Relaxed structures from a DFT study of an adlayer of EtCp on Ni/Si-terminated NiSi(111)

They can include metastable forms and reference structures, such as a clean host or a free molecule. Learned potentials proposed many of the starting structures, and made any amorphous part.

A slab (C35H45Ni42Si48), relaxed in rev-vdW-DF2 with the first 51 atoms held:
170
Lattice="12.2077 0 0 -3.6401 9.4845 0 0 0 27.5" pbc="T T F"
Si 10.925 0.632 6
Si 5.643 3.794 6
Si 0.36 6.955 6
Ni 10.224 2.833 6.214
Ni 4.942 5.995 6.214
Ni -0.341 9.156 6.214
Si 5.426 0.475 6.349
Si 0.144 3.637 6.349
Si 7.069 6.798 6.349
Si 1.746 1.488 6.425
Si 8.671 4.65 6.425
Si 3.389 7.811 6.425
Ni 3.874 2.291 6.56
Ni -1.409 5.453 6.56
Ni 5.516 8.614 6.56
Si 8.455 1.331 6.774
Si 3.172 4.492 6.774
Si -2.11 7.654 6.774
Ni 6.365 2.25 7.511
Ni 1.083 5.412 7.511
Ni 8.008 8.573 7.511
Ni -0.119 1.743 7.78
Ni 6.806 4.905 7.78
Ni 1.523 8.066 7.78
Si 9.998 2.662 8.517
Si 4.716 5.824 8.517
Si -0.567 8.985 8.517
Ni 2.372 1.702 8.731
Ni 9.297 4.863 8.731
Ni 4.015 8.025 8.731
Si 6.102 0.357 8.942
Si 4.499 2.505 8.866
Si 0.82 3.518 8.942
Si -0.783 5.667 8.866
Si 7.745 6.68 8.942
Si 6.142 8.828 8.866
Ni 8.229 1.16 9.077
Ni 2.947 4.321 9.077
Ni -2.336 7.483 9.077
Si 0.603 0.2 9.291
Si 7.528 3.361 9.291
Si 2.246 6.522 9.291
Ni 10.721 1.119 10.028
Ni 5.438 4.28 10.028
Ni 0.156 7.441 10.028
Ni 4.236 0.612 10.296
Ni -1.046 3.773 10.296
Ni 5.879 6.934 10.296
Si 2.147 1.531 11.033
Si 9.072 4.692 11.033
Si 3.789 7.854 11.033
Ni 8.379 6.908 11.227
Ni 6.713 0.557 11.268
Ni 1.437 3.745 11.35
Si 8.86 1.306 11.434
Si 5.218 2.379 11.374
Si -0.107 5.558 11.419
Si -1.685 7.744 11.42
Ni 7.37 3.154 11.529
Si 3.585 4.523 11.47
Si 6.815 8.701 11.455
Ni 0.406 0.028 11.568
Ni 2.047 6.337 11.592
Si -0.285 2.216 11.735
Si 6.61 5.402 11.758
Si 1.276 8.556 11.788
Ni 9.796 3.068 12.538
Ni 3.371 2.535 12.742
Ni 4.428 6.321 12.714
Ni 2.726 0.02 12.813
Ni -2.025 5.709 12.766
Ni 4.935 8.972 12.904
Ni 5.902 2.539 13.527
Si 6.512 0.23 13.626
Ni 0.398 5.683 13.605
Si 8.231 6.701 13.558
Ni 7.439 8.865 13.65
Si 1.217 3.442 13.844
Si 7.96 3.631 13.789
Ni -0.441 1.793 13.879
Si 4.4 4.236 13.914
Si -1.085 7.447 13.875
Ni 6.412 5.218 13.956
Si 2.477 6.6 14.003
Ni 1.017 8.287 13.964
Si 9.627 1.131 14.161
Si -1.155 4.037 14.259
Si 5.814 7.419 14.339
Si 4.318 1.086 14.415
Si -2.734 9.474 14.391
C 8.619 3.341 15.541
C 3.395 4.399 15.509
C 2.132 3.537 15.576
C 8.866 1.851 15.848
H 2.315 2.485 15.817
C 2.861 5.813 15.757
C 9.969 4.01 15.912
H 7.922 1.315 16.023
H 7.73 5.748 16.049
H 5.328 2.374 16.12
H 2.514 0.131 16.211
H 9.839 5.078 16.163
H 3.601 6.492 16.196
H 7.855 3.694 16.257
C 6.143 7.358 16.331
C -2.185 9.294 16.289
C 4.745 1.463 16.387
H 4.067 4.138 16.352
H -1.808 7.043 16.445
H 6.86 8.196 16.384
H 2.817 9.421 16.383
C 1.287 4.282 16.541
C 6.757 6.005 16.461
C 1.683 5.576 16.637
H 0.561 7.37 16.83
C -2.271 7.927 16.883
C 5.685 0.446 16.957
C 9.68 1.993 17.116
C 10.32 3.183 17.115
H 0.43 3.849 17.052
H 0.578 1.725 17.161
C 0.721 0.653 17.267
C 6.083 5.305 17.437
C 5.112 7.37 17.377
C 1.108 6.653 17.478
C 3.862 1.778 17.55
H 3.077 2.527 17.557
H 4.461 8.216 17.593
H 6.306 4.286 17.761
H 1.945 7.241 17.88
H -1.307 3.566 17.955
C 5.085 6.159 18.033
H 10.024 0.124 18.121
C -2.961 7.972 18.06
C 5.392 0.247 18.268
H 8.422 0.818 18.319
C 9.496 1.078 18.282
H -0.683 5.677 18.252
C -3.347 9.357 18.294
C 4.252 1.067 18.646
H 9.322 5.905 18.621
C 0.219 6.185 18.621
H 3.467 5.014 18.825
H 7.785 6.703 18.933
C 8.879 6.848 18.981
H 2.274 9.06 18.953
H 11.971 0.211 19.181
C 4.195 5.77 19.173
H -0.114 7.044 19.22
H 0.758 5.485 19.281
H 1.74 2.008 19.532
H 3.605 6.647 19.487
C 9.894 1.684 19.628
H 10.948 2.001 19.648
H 9.281 2.571 19.851
C 3.646 1.078 20.017
H 2.98 3.152 20.095
H 5.518 4.295 20.102
H 3.213 0.076 20.211
C 2.572 2.141 20.238
H 9.748 0.956 20.441
C 4.976 5.214 20.371
C 9.266 7.092 20.446
H -1.857 7.227 20.561
H 5.714 5.947 20.732
H 4.452 1.194 20.765
H 8.774 7.994 20.841
H 8.96 6.244 21.075
H 4.3 4.971 21.203
H 2.165 2.08 21.258

A slab (C42H54Ni42Si48), relaxed in rev-vdW-DF2 with the first 51 atoms held:
186
Lattice="12.2077 0 0 -3.6401 9.4845 0 0 0 27.5" pbc="T T F"
Si 10.925 0.632 6
Si 5.643 3.794 6
Si 0.36 6.955 6
Ni 10.224 2.833 6.214
Ni 4.942 5.995 6.214
Ni -0.341 9.156 6.214
Si 5.426 0.475 6.349
Si 0.144 3.637 6.349
Si 7.069 6.798 6.349
Si 1.746 1.488 6.425
Si 8.671 4.65 6.425
Si 3.389 7.811 6.425
Ni 3.874 2.291 6.56
Ni -1.409 5.453 6.56
Ni 5.516 8.614 6.56
Si 8.455 1.331 6.774
Si 3.172 4.492 6.774
Si -2.11 7.654 6.774
Ni 6.365 2.25 7.511
Ni 1.083 5.412 7.511
Ni 8.008 8.573 7.511
Ni -0.119 1.743 7.78
Ni 6.806 4.905 7.78
Ni 1.523 8.066 7.78
Si 9.998 2.662 8.517
Si 4.716 5.824 8.517
Si -0.567 8.985 8.517
Ni 2.372 1.702 8.731
Ni 9.297 4.863 8.731
Ni 4.015 8.025 8.731
Si 6.102 0.357 8.942
Si 4.499 2.505 8.866
Si 0.82 3.518 8.942
Si -0.783 5.667 8.866
Si 7.745 6.68 8.942
Si 6.142 8.828 8.866
Ni 8.229 1.16 9.077
Ni 2.947 4.321 9.077
Ni -2.336 7.483 9.077
Si 0.603 0.2 9.291
Si 7.528 3.361 9.291
Si 2.246 6.522 9.291
Ni 10.721 1.119 10.028
Ni 5.438 4.28 10.028
Ni 0.156 7.441 10.028
Ni 4.236 0.612 10.296
Ni -1.046 3.773 10.296
Ni 5.879 6.934 10.296
Si 2.147 1.531 11.033
Si 9.072 4.692 11.033
Si 3.789 7.854 11.033
Ni 6.728 0.582 11.267
Ni 1.445 3.743 11.266
Ni 8.37 6.905 11.266
Si 8.866 1.395 11.415
Si 5.19 2.387 11.415
Si 3.584 4.556 11.415
Si -0.092 5.549 11.415
Si -1.699 7.718 11.415
Si 6.833 8.71 11.415
Ni 0.416 0.047 11.577
Ni 7.341 3.209 11.577
Ni 2.059 6.37 11.577
Si -0.329 2.247 11.768
Si 6.596 5.408 11.768
Si 1.313 8.57 11.768
Ni 9.696 3.158 12.748
Ni 4.413 6.319 12.748
Ni -0.869 9.481 12.748
Ni 3.305 2.563 12.819
Ni -1.978 5.725 12.819
Ni 4.947 8.886 12.819
Si 6.573 0.302 13.649
Ni 5.797 2.531 13.581
Si 1.291 3.464 13.649
Ni 0.514 5.693 13.581
Si 8.216 6.626 13.649
Ni 7.44 8.854 13.581
Si 9.558 1.132 13.877
Ni -0.501 1.894 13.925
Si 4.275 4.293 13.877
Ni 6.424 5.055 13.925
Si -1.007 7.455 13.877
Ni 1.141 8.216 13.925
Si 0.913 0.026 14.202
Si 7.838 3.187 14.202
Si 2.555 6.348 14.202
Si 4.248 1.002 14.341
Si -1.035 4.163 14.341
Si 5.89 7.325 14.341
H 5.183 2.337 16.027
H -0.1 5.498 16.027
H 6.825 8.66 16.027
C 1.24 0.13 16.107
H 1.948 0.992 16.098
C 8.165 3.292 16.107
H 8.873 4.153 16.098
C 2.882 6.453 16.107
H 3.591 7.315 16.098
C 4.439 1.535 16.238
C -0.843 4.696 16.238
C 6.082 7.858 16.238
H 9.713 1.662 16.507
H 4.431 4.823 16.507
H -0.852 7.985 16.507
H 2.715 2.93 16.729
H 9.639 6.091 16.729
H 4.357 9.253 16.729
H 11.635 1.328 16.779
C 8.821 2.184 16.843
H 6.352 4.489 16.78
C 3.538 5.346 16.843
H 1.07 7.651 16.779
C -1.744 8.508 16.843
H 0.667 3.119 16.877
H 7.592 6.28 16.877
H 2.31 9.442 16.877
C 0.11 0.511 16.991
C 7.035 3.672 16.991
C 1.752 6.834 16.99
C 5.072 0.54 17.141
C 3.344 2.108 17.059
C -0.21 3.702 17.141
C -1.939 5.269 17.059
C 6.715 6.863 17.141
C 4.986 8.431 17.06
C 8.185 2.006 18.033
C 2.902 5.167 18.033
C -2.38 8.329 18.033
C 7.084 2.946 18.147
C 1.801 6.108 18.147
C -3.481 9.269 18.147
C 4.411 0.539 18.328
C 3.34 1.525 18.297
C -0.872 3.7 18.328
C 10.265 4.687 18.297
C 6.053 6.861 18.328
C 4.983 7.848 18.297
H 8.475 1.285 18.797
H 3.192 4.447 18.797
H -2.091 7.608 18.797
H 1.687 2.579 19.135
H 5.185 2.981 19.111
H 8.612 5.74 19.135
H -0.098 6.143 19.111
H 3.33 8.902 19.135
H 6.827 9.304 19.111
H -0.636 3.078 19.192
H 6.289 6.239 19.192
H 1.007 9.401 19.192
C 11.52 0.005 19.37
C 2.41 1.806 19.441
C 6.237 3.166 19.37
C 9.335 4.967 19.441
C 0.955 6.328 19.37
C 4.052 8.128 19.441
H 1.821 0.896 19.627
H 11.57 1.074 19.642
H 8.747 4.056 19.627
H 6.288 4.235 19.642
H 3.464 7.218 19.627
H 1.005 7.397 19.642
H 6.488 1.255 20.394
H 1.205 4.417 20.394
H 8.131 7.578 20.394
C 6.632 2.328 20.584
C 1.349 5.49 20.584
C 8.275 8.651 20.584
H 3.619 3.157 20.686
H -1.663 6.318 20.686
H 5.262 9.48 20.686
C 3.085 2.199 20.76
C 10.011 5.36 20.76
C 4.728 8.521 20.76
H 7.69 2.478 20.855
H 2.407 5.641 20.855
H -2.875 8.802 20.855
H 3.812 1.435 21.077
H -1.47 4.597 21.077
H 5.455 7.758 21.077
H 6.026 2.599 21.46
H 0.743 5.761 21.46
H 7.669 8.922 21.46
H 2.334 2.296 21.558
H 9.259 5.457 21.558
H 3.977 8.619 21.558

A slab (C42H54Ni42Si48), relaxed in rev-vdW-DF2 with the first 51 atoms held:
186
Lattice="12.2077 0 0 -3.6401 9.4845 0 0 0 27.5" pbc="T T F"
Si 10.925 0.632 6
Si 5.643 3.794 6
Si 0.36 6.955 6
Ni 10.224 2.833 6.214
Ni 4.942 5.995 6.214
Ni -0.341 9.156 6.214
Si 5.426 0.475 6.349
Si 0.144 3.637 6.349
Si 7.069 6.798 6.349
Si 1.746 1.488 6.425
Si 8.671 4.65 6.425
Si 3.389 7.811 6.425
Ni 3.874 2.291 6.56
Ni -1.409 5.453 6.56
Ni 5.516 8.614 6.56
Si 8.455 1.331 6.774
Si 3.172 4.492 6.774
Si -2.11 7.654 6.774
Ni 6.365 2.25 7.511
Ni 1.083 5.412 7.511
Ni 8.008 8.573 7.511
Ni -0.119 1.743 7.78
Ni 6.806 4.905 7.78
Ni 1.523 8.066 7.78
Si 9.998 2.662 8.517
Si 4.716 5.824 8.517
Si -0.567 8.985 8.517
Ni 2.372 1.702 8.731
Ni 9.297 4.863 8.731
Ni 4.015 8.025 8.731
Si 6.102 0.357 8.942
Si 4.499 2.505 8.866
Si 0.82 3.518 8.942
Si -0.783 5.667 8.866
Si 7.745 6.68 8.942
Si 6.142 8.828 8.866
Ni 8.229 1.16 9.077
Ni 2.947 4.321 9.077
Ni -2.336 7.483 9.077
Si 0.603 0.2 9.291
Si 7.528 3.361 9.291
Si 2.246 6.522 9.291
Ni 10.721 1.119 10.028
Ni 5.438 4.28 10.028
Ni 0.156 7.441 10.028
Ni 4.236 0.612 10.296
Ni -1.046 3.773 10.296
Ni 5.879 6.934 10.296
Si 2.147 1.531 11.033
Si 9.072 4.692 11.033
Si 3.789 7.854 11.033
Ni 6.729 0.582 11.266
Ni 1.446 3.743 11.266
Ni 8.371 6.904 11.266
Si 8.867 1.394 11.414
Si 5.192 2.387 11.415
Si 3.584 4.556 11.414
Si -0.091 5.548 11.415
Si -1.698 7.717 11.414
Si 6.834 8.71 11.415
Ni 0.418 0.046 11.577
Ni 7.343 3.208 11.577
Ni 2.06 6.369 11.577
Si -0.328 2.246 11.767
Si 6.597 5.408 11.767
Si 1.315 8.569 11.767
Ni 9.697 3.155 12.75
Ni -0.868 9.478 12.75
Ni 3.307 2.56 12.82
Ni -1.976 5.722 12.82
Ni 4.414 6.317 12.75
Ni 4.949 8.883 12.819
Si 6.577 0.299 13.648
Ni 5.802 2.529 13.581
Si 1.294 3.46 13.648
Ni 0.519 5.689 13.581
Si 8.218 6.622 13.648
Ni 7.444 8.851 13.581
Si 9.563 1.127 13.873
Ni -0.499 1.892 13.925
Si 4.279 4.289 13.874
Ni 6.427 5.053 13.925
Si -1.001 7.45 13.873
Ni 1.146 8.213 13.924
Si 0.915 0.03 14.203
Si 7.84 3.191 14.204
Si 2.557 6.348 14.207
Si 4.253 0.998 14.34
Si -1.031 4.161 14.341
Si 5.894 7.322 14.341
H 5.195 2.327 16.028
H -0.092 5.494 16.028
H 6.832 8.654 16.029
C 1.251 0.119 16.108
H 1.958 0.982 16.102
C 8.176 3.28 16.109
H 8.882 4.143 16.103
C 2.892 6.439 16.112
H 3.596 7.304 16.105
C 4.456 1.521 16.238
C -0.828 4.685 16.239
C 6.096 7.846 16.239
H 9.735 1.653 16.483
H 4.453 4.815 16.485
H -0.833 7.974 16.482
H 11.649 1.306 16.807
C 8.842 2.168 16.829
H 2.734 2.906 16.764
H 0.693 3.104 16.841
H 6.365 4.464 16.809
C 3.56 5.329 16.833
H 9.654 6.066 16.765
H 7.615 6.262 16.84
H 1.078 7.621 16.812
C -1.725 8.49 16.828
H 4.372 9.228 16.765
H 2.331 9.418 16.84
C 0.127 0.488 17.004
C 7.052 3.647 17.006
C 1.768 6.806 17.009
C 5.098 0.514 17.121
C 3.367 2.08 17.076
C -0.182 3.681 17.123
C -1.918 5.242 17.078
C 6.74 6.841 17.122
C 5.006 8.403 17.078
C 8.217 1.975 18.023
C 2.936 5.137 18.027
C -2.352 8.298 18.021
C 7.114 2.911 18.155
C 1.832 6.071 18.159
C -3.453 9.235 18.153
C 4.446 0.493 18.313
C 3.374 1.479 18.305
C -0.833 3.659 18.315
C 10.3 4.642 18.308
C 6.089 6.819 18.314
C 5.015 7.803 18.307
H 8.515 1.248 18.777
H 3.236 4.411 18.781
H -2.056 7.57 18.775
H 5.223 2.94 19.134
H -0.059 6.105 19.14
H 6.863 9.262 19.132
H 1.719 2.509 19.166
H -0.59 3.023 19.166
H 8.64 5.665 19.168
H 6.332 6.181 19.165
H 3.358 8.828 19.168
H 1.045 9.338 19.163
C 6.278 3.115 19.388
C 0.998 6.276 19.393
C 7.919 9.44 19.386
C 2.452 1.741 19.459
C 9.378 4.902 19.462
C 4.094 8.064 19.462
H 1.875 0.823 19.644
H 8.806 3.981 19.65
H 11.616 1.021 19.674
H 6.337 4.179 19.678
H 3.522 7.144 19.65
H 1.061 7.34 19.685
H 6.527 1.186 20.376
H 1.244 4.346 20.38
H 8.172 7.513 20.378
C 6.678 2.255 20.584
C 1.396 5.414 20.589
C 8.321 8.583 20.584
H 3.66 3.095 20.704
H -1.627 6.264 20.702
H 5.299 9.425 20.702
C 3.136 2.13 20.776
H 7.738 2.396 20.85
C 10.061 5.298 20.777
C 4.779 8.459 20.776
H -2.827 8.726 20.848
H 2.457 5.553 20.854
H 3.872 1.372 21.081
H -1.408 4.543 21.083
H 5.518 7.703 21.082
H 6.08 2.513 21.47
H 0.799 5.673 21.474
H 7.722 8.841 21.469
H 2.39 2.215 21.581
H 9.315 5.382 21.582
H 4.034 8.543 21.583

A slab (C42H54Ni42Si48), relaxed in rev-vdW-DF2 with the first 51 atoms held:
186
Lattice="12.2077 0 0 -3.6401 9.4845 0 0 0 27.5" pbc="T T F"
Si 10.925 0.632 6
Si 5.643 3.794 6
Si 0.36 6.955 6
Ni 10.224 2.833 6.214
Ni 4.942 5.995 6.214
Ni -0.341 9.156 6.214
Si 5.426 0.475 6.349
Si 0.144 3.637 6.349
Si 7.069 6.798 6.349
Si 1.746 1.488 6.425
Si 8.671 4.65 6.425
Si 3.389 7.811 6.425
Ni 3.874 2.291 6.56
Ni -1.409 5.453 6.56
Ni 5.516 8.614 6.56
Si 8.455 1.331 6.774
Si 3.172 4.492 6.774
Si -2.11 7.654 6.774
Ni 6.365 2.25 7.511
Ni 1.083 5.412 7.511
Ni 8.008 8.573 7.511
Ni -0.119 1.743 7.78
Ni 6.806 4.905 7.78
Ni 1.523 8.066 7.78
Si 9.998 2.662 8.517
Si 4.716 5.824 8.517
Si -0.567 8.985 8.517
Ni 2.372 1.702 8.731
Ni 9.297 4.863 8.731
Ni 4.015 8.025 8.731
Si 6.102 0.357 8.942
Si 4.499 2.505 8.866
Si 0.82 3.518 8.942
Si -0.783 5.667 8.866
Si 7.745 6.68 8.942
Si 6.142 8.828 8.866
Ni 8.229 1.16 9.077
Ni 2.947 4.321 9.077
Ni -2.336 7.483 9.077
Si 0.603 0.2 9.291
Si 7.528 3.361 9.291
Si 2.246 6.522 9.291
Ni 10.721 1.119 10.028
Ni 5.438 4.28 10.028
Ni 0.156 7.441 10.028
Ni 4.236 0.612 10.296
Ni -1.046 3.773 10.296
Ni 5.879 6.934 10.296
Si 2.147 1.531 11.033
Si 9.072 4.692 11.033
Si 3.789 7.854 11.033
Ni 6.731 0.583 11.269
Ni 1.446 3.742 11.261
Ni 8.369 6.905 11.263
Si 8.87 1.397 11.426
Si 5.193 2.388 11.415
Si 3.584 4.559 11.413
Si -0.092 5.548 11.413
Si -1.702 7.719 11.409
Si 6.831 8.71 11.419
Ni 0.412 0.048 11.579
Ni 7.342 3.21 11.576
Ni 2.059 6.369 11.574
Si -0.336 2.248 11.767
Si 6.597 5.406 11.77
Si 1.315 8.569 11.765
Ni -0.871 9.481 12.741
Ni 3.306 2.568 12.814
Ni 9.684 3.164 12.758
Ni -1.98 5.731 12.812
Ni 4.414 6.319 12.756
Ni 4.946 8.886 12.821
Si 6.571 0.297 13.648
Ni 5.802 2.528 13.585
Si 1.289 3.461 13.64
Ni 0.516 5.696 13.577
Si 8.221 6.642 13.649
Ni 7.423 8.863 13.589
Si 9.533 1.144 13.903
Ni -0.511 1.895 13.92
Si 4.292 4.292 13.871
Ni 6.449 5.039 13.929
Si -1.01 7.457 13.87
Ni 1.138 8.218 13.924
Si 0.904 0.033 14.188
Si 2.554 6.356 14.209
Si 4.238 1.005 14.325
Si 7.838 3.13 14.274
Si -1.039 4.161 14.321
Si 5.893 7.313 14.347
H 5.181 2.32 16.022
H -0.064 5.495 15.977
C 1.234 0.127 16.092
H 1.951 0.98 16.09
C 2.866 6.433 16.119
H 3.571 7.299 16.133
H 6.843 8.618 16.052
C 4.437 1.518 16.221
C 8.148 3.291 16.189
H 8.838 4.164 16.155
C -0.805 4.694 16.202
C 6.081 7.83 16.251
H 4.418 4.799 16.476
H -0.876 7.962 16.478
H 9.729 1.699 16.611
H 9.678 6.078 16.724
H 4.386 9.267 16.735
H 11.641 1.336 16.773
H 2.735 2.913 16.776
H 0.718 3.114 16.803
H 6.277 4.422 16.833
C 3.532 5.318 16.834
H 1.047 7.605 16.825
C -1.766 8.487 16.815
H 2.289 9.379 16.782
C 8.825 2.204 16.942
H 7.539 6.205 16.893
C 0.105 0.508 16.977
C -1.879 5.269 17.045
C 1.74 6.793 17.019
C 5.06 0.477 17.076
C 3.354 2.07 17.069
C 6.998 3.644 17.064
C -0.152 3.697 17.088
C 4.99 8.424 17.063
C 6.677 6.812 17.153
C 2.913 5.124 18.03
C -2.411 8.297 17.999
C 8.176 2.006 18.12
C -3.499 9.25 18.123
C 7.041 2.913 18.215
C 1.813 6.06 18.17
C 4.393 0.424 18.258
C 3.345 1.434 18.28
C -0.786 3.696 18.289
C 10.354 4.686 18.281
C 5.998 6.813 18.331
C 4.958 7.834 18.298
H 3.205 4.389 18.779
H -2.133 7.563 18.753
H 8.464 1.288 18.887
H -0.538 3.07 19.147
H 5.264 3.658 19.104
H 8.672 5.68 19.132
H 3.303 8.909 19.106
H 0.969 9.232 19.086
H 6.807 9.29 19.082
H 1.697 2.452 19.167
H -0.062 6.121 19.18
H 6.196 6.159 19.183
C 7.861 9.459 19.348
C 2.438 1.686 19.447
C 6.101 2.997 19.378
C 9.426 4.932 19.427
C 1.001 6.269 19.418
C 4.024 8.142 19.432
H 5.666 1.997 19.528
H 1.868 0.764 19.638
H 11.564 1.038 19.64
H 8.877 3.996 19.59
H 3.436 7.236 19.64
H 1.088 7.327 19.721
H 8.086 7.524 20.332
H 1.245 4.326 20.384
C 8.243 8.591 20.546
C 1.406 5.392 20.601
H 8.868 0.04 20.653
H 3.638 3.052 20.682
C 6.695 3.448 20.719
H 7.014 4.5 20.7
H -1.638 6.308 20.708
C 4.688 8.57 20.747
C 3.135 2.079 20.756
C 10.078 5.325 20.757
H -2.907 8.724 20.823
H 2.471 5.522 20.853
H 3.891 1.332 21.047
H 7.566 2.837 21.006
H -1.374 4.587 21.064
H 5.408 7.814 21.095
H 7.637 8.851 21.426
H 5.943 3.342 21.516
H 0.821 5.647 21.496
H 3.926 8.693 21.532
H 2.4 2.143 21.573
H 9.318 5.375 21.552
